Relaxed surfaces of KLiBi2S4 (R-3m)

Miller indices refer to the conventional cell with roughly a = 4.0 Å, c = 39.7 Å. A slab's termination, or an adsorbate's site, needn't be the most stable one. Unless it was free, the lattice is the bulk crystal's, which may come from another functional.

A (01-18) slab (8 Bi, 4 K, 4 Li and 16 S atoms), relaxed in r2SCAN+rVV10 with the first 16 atoms held:
32
Lattice="4.0239 0 0 0 16.5198 0 0 0 24.6719" pbc="T T F"
Bi 0 0.367 10.718
S 2.012 2.349 10.661
S 2.012 14.889 10.763
K 0 4.758 10.895
Li 0 13.018 10.895
S 2.012 11.147 11.027
S 2.012 7.167 11.13
Bi 0 9.149 11.073
S 0 0.388 13.542
S 0 12.928 13.645
Bi 2.012 14.926 13.599
K 2.012 2.798 13.777
Li 2.012 11.057 13.777
S 0 9.186 13.909
S 0 5.207 14.011
Bi 2.012 7.189 13.954
S 0 4.287 7.865
K 2.012 6.799 7.899
S 0 0.302 8.01
Bi 2.012 2.443 8.008
Li 2.012 15.003 8.285
S 0 9.157 8.352
Bi 2.012 11.231 8.367
S 0 13.073 8.374
S 2.012 11.002 16.298
Bi 0 12.845 16.305
S 2.012 14.918 16.32
Li 0 9.072 16.387
Bi 0 5.113 16.664
S 2.012 7.254 16.662
K 0 0.756 16.773
S 2.012 3.268 16.807

A (0001) slab (4 Bi, 2 K, 2 Li and 8 S atoms), relaxed in r2SCAN+rVV10:
16
Lattice="4.0239 0 0 0 6.9697 0 0 0 29.2182" pbc="T T F"
Li 0 6.957 8.361
S 2.012 1.058 9.191
S 0 4.729 9.257
Bi 2.012 5.786 10.809
Bi 0 2.299 10.933
S 0 0.072 12.491
S 2.012 3.418 12.477
K 2.012 1.162 14.609
K 0 4.646 14.609
S 0 2.251 16.727
S 2.012 5.875 16.741
Bi 0 0.024 18.285
Bi 2.012 3.507 18.409
S 2.012 1.265 20.027
S 0 4.563 19.962
Li 0 2.336 20.858

A (0 1 -1 11) slab (20 Bi, 10 K, 10 Li and 40 S atoms), relaxed in r2SCAN+rVV10 with the first 30 atoms held:
80
Lattice="8.0479 0 0 2.012 18.7034 0 0 0 28.284" pbc="T T F"
S 2.012 4.382 12.2
S 6.036 4.382 12.2
Bi 4.024 6.349 12.449
Bi 8.048 6.349 12.449
S 2.012 8.33 12.712
S 6.036 8.33 12.712
Li 4.024 10.199 12.87
Li 8.048 10.199 12.87
S 2.012 12.068 13.027
S 6.036 12.068 13.027
Bi 4.024 14.049 13.29
Bi 8.048 14.049 13.29
S 2.012 16.016 13.539
S 6.036 16.016 13.539
K 4.024 18.361 14.142
K 8.048 18.361 14.142
S 4.024 2.002 14.745
S 8.048 2.002 14.745
Bi 2.012 3.969 14.994
Bi 6.036 3.969 14.994
S 4.024 5.95 15.257
S 8.048 5.95 15.257
Li 2.012 7.819 15.414
Li 6.036 7.819 15.414
S 4.024 9.688 15.572
S 8.048 9.688 15.572
Bi 2.012 11.669 15.835
Bi 6.036 11.669 15.835
S 4.024 13.636 16.084
S 8.048 13.636 16.084
S 1.899 16.808 7.99
S 6.147 16.808 7.989
Li 8.047 15.382 8.105
Bi 6.034 0.1 8.332
Bi 2.01 0.386 8.326
S 3.967 2.108 8.513
S 8.101 2.109 8.513
K 2.011 4.53 8.904
K 6.034 4.477 8.94
S 4.029 6.767 9.756
S 8.04 6.768 9.754
Bi 2.01 8.782 10.093
Bi 6.037 8.774 10.09
S 4.02 10.622 10.36
S 8.05 10.626 10.356
S 8.046 14.348 10.371
S 4.022 14.34 10.475
Li 2.042 12.333 10.586
Li 6.014 12.335 10.587
Bi 2.046 16.312 10.595
Bi 6.001 16.311 10.594
S 4.021 18.385 10.865
S 8.045 18.378 10.906
K 4.024 2.042 11.598
K 8.045 2.042 11.598
K 2.015 15.976 16.686
K 6.036 15.976 16.686
S 4.027 18.344 17.378
S 8.051 18.337 17.419
Bi 4.059 1.707 17.69
Bi 8.013 1.706 17.689
Li 4.046 5.683 17.697
Li 8.018 5.685 17.698
S 6.037 3.678 17.809
S 2.014 3.67 17.913
S 2.01 7.392 17.928
S 6.039 7.396 17.924
Bi 4.023 9.244 18.194
Bi 8.05 9.236 18.191
S 2.019 11.25 18.53
S 6.031 11.251 18.528
K 4.025 13.541 19.344
K 8.049 13.488 19.38
S 1.959 15.909 19.771
S 6.093 15.909 19.771
Bi 8.05 17.632 19.958
Bi 4.025 17.918 19.952
Li 2.013 2.636 20.179
S 3.913 1.21 20.295
S 8.161 1.21 20.294

A (01-15) slab (16 Bi, 8 K, 8 Li and 32 S atoms), relaxed in r2SCAN+rVV10 with the first 24 atoms held:
64
Lattice="8.0479 0 0 2.012 14.8418 0 0 0 28.3877" pbc="T T F"
S 2.012 5.614 11.903
S 6.036 5.614 11.903
Bi 4.024 3.681 12.343
Bi 8.048 3.681 12.343
S 2.012 1.73 12.776
S 6.036 1.73 12.776
Li 2.012 14.762 13.269
Li 6.036 14.762 13.269
S 4.024 12.952 13.761
S 8.048 12.952 13.761
Bi 2.012 11.001 14.194
Bi 6.036 11.001 14.194
S 4.024 9.068 14.634
S 8.048 9.068 14.634
K 2.012 6.659 14.872
K 6.036 6.659 14.872
S 4.024 4.251 15.11
S 8.048 4.251 15.11
Bi 2.012 2.318 15.55
Bi 6.036 2.318 15.55
S 4.024 0.367 15.983
S 8.048 0.367 15.983
Li 4.024 13.399 16.475
Li 8.048 13.399 16.475
Bi 6.027 13.443 7.901
K 2.027 9.488 8.119
S 4.096 11.852 8.192
S 7.974 11.868 8.195
K 6.056 9.409 8.445
S 4.02 6.985 8.782
S 8.132 7.036 8.77
Bi 5.951 5.15 9.295
Bi 1.95 5.287 9.262
S 4.16 3.135 9.681
S 8.061 3.087 9.705
Li 1.73 1.259 10.333
Li 6.113 1.414 10.278
S 6.003 14.437 10.288
S 1.997 14.32 10.737
Bi 3.91 12.412 10.909
Bi 8.12 12.396 10.914
S 1.994 10.49 11.172
S 6.035 10.459 11.501
K 4.003 8.12 11.658
K 8.059 8.112 11.659
S 2.007 11.551 16.784
S 6.038 11.45 17.053
Bi 4.121 9.539 17.433
Bi 7.956 9.544 17.43
S 6.033 7.659 17.837
S 6.058 2.835 18.235
S 1.986 2.861 18.225
K 4.071 5.193 18.234
K 7.999 5.214 18.226
S 2.016 7.595 18.19
Bi 4.025 0.824 18.598
Bi 8.055 0.858 18.583
S 4.05 13.853 18.939
S 8.017 13.861 18.942
Li 2.02 12.061 19.263
Li 6.039 12.262 19.34
S 8.22 10.446 20.05
S 3.864 10.436 20.053
Bi 2.013 8.812 20.509

A (01-15) slab (16 Bi, 8 K, 8 Li and 32 S atoms), relaxed in r2SCAN+rVV10 with the first 26 atoms held:
64
Lattice="8.0479 0 0 2.012 14.8418 0 0 0 28.3877" pbc="T T F"
Bi 2.012 13.729 11.912
Bi 6.036 13.729 11.912
S 4.024 11.796 12.352
S 8.048 11.796 12.352
K 2.012 9.387 12.59
K 6.036 9.387 12.59
S 4.024 6.978 12.828
S 8.048 6.978 12.828
Bi 2.012 5.045 13.269
Bi 6.036 5.045 13.269
S 4.024 3.094 13.701
S 8.048 3.094 13.701
Li 2.012 1.284 14.194
Li 6.036 1.284 14.194
S 2.012 14.316 14.686
S 6.036 14.316 14.686
Bi 4.024 12.365 15.119
Bi 8.048 12.365 15.119
S 2.012 10.432 15.559
S 6.036 10.432 15.559
K 4.024 8.023 15.797
K 8.048 8.023 15.797
S 2.012 5.614 16.035
S 6.036 5.614 16.035
Bi 4.024 3.681 16.475
Bi 8.048 3.681 16.475
S 4.101 2.175 8.47
S 7.973 2.178 8.475
Li 6.036 3.496 8.519
Bi 2.01 0.335 8.845
Bi 6.036 0.385 8.806
K 4.031 10.79 9.225
K 8.042 10.87 9.235
S 5.954 13.181 9.249
S 2.096 13.178 9.25
S 2.001 8.428 9.706
S 6.045 8.398 9.702
Bi 3.994 6.631 10.196
Bi 8.066 6.647 10.191
S 2.02 4.567 10.622
S 6.026 4.601 10.585
Li 3.948 2.823 10.874
Li 8.124 2.818 10.878
S 6.036 0.834 11.412
S 2.012 0.887 11.405
S 2.011 1.735 16.976
S 6.036 1.681 16.983
Li 6.111 14.587 17.514
Li 9.983 14.592 17.509
S 4.034 12.809 17.803
S 8.039 12.843 17.766
Bi 1.994 10.763 18.197
Bi 6.066 10.779 18.192
S 4.015 9.012 18.686
S 8.059 8.982 18.681
S 4.106 4.229 19.139
S 7.964 4.232 19.138
K 2.018 6.54 19.153
K 6.028 6.621 19.163
Bi 6.037 2.233 19.542
Bi 2.012 2.184 19.582
S 0.075 0.39 19.913
S 3.947 0.393 19.918
Li 4.024 13.914 19.869

A (01-18) slab (12 Bi, 6 K, 6 Li and 24 S atoms), relaxed in r2SCAN+rVV10 with the first 16 atoms held:
48
Lattice="4.0239 0 0 0 16.5198 0 0 0 30.4343" pbc="T T F"
S 0 0.388 13.542
S 0 12.928 13.645
Bi 2.012 14.926 13.599
K 2.012 2.798 13.777
Li 2.012 11.057 13.777
S 0 9.186 13.909
S 0 5.207 14.011
Bi 2.012 7.189 13.954
S 2.012 14.948 16.424
S 2.012 10.968 16.526
Bi 0 12.966 16.48
K 0 0.837 16.658
Li 0 9.097 16.658
Bi 0 5.228 16.835
S 2.012 7.226 16.79
S 2.012 3.246 16.892
S 0 4.247 7.77
K 2.012 6.728 7.795
Bi 2.012 2.416 7.918
S 0 0.221 7.964
Bi 2.012 11.202 8.228
S 0 13.051 8.234
Li 2.012 14.955 8.221
S 0 9.083 8.253
S 2.012 2.364 10.524
Bi 0 0.283 10.628
Li 0 12.967 10.742
S 2.012 11.158 10.83
S 2.012 14.875 10.774
K 0 4.763 10.851
Bi 0 9.05 10.927
S 2.012 7.143 11.051
S 0 13.011 19.383
Bi 2.012 11.105 19.507
S 0 8.996 19.605
K 2.012 15.391 19.583
S 0 5.28 19.66
Li 2.012 7.187 19.692
Bi 2.012 3.351 19.806
S 0 1.27 19.91
Li 0 5.2 22.214
S 2.012 7.103 22.2
Bi 0 8.952 22.206
S 2.012 11.072 22.182
Bi 0 1.218 22.516
S 2.012 3.414 22.47
K 0 13.427 22.64
S 2.012 15.907 22.664
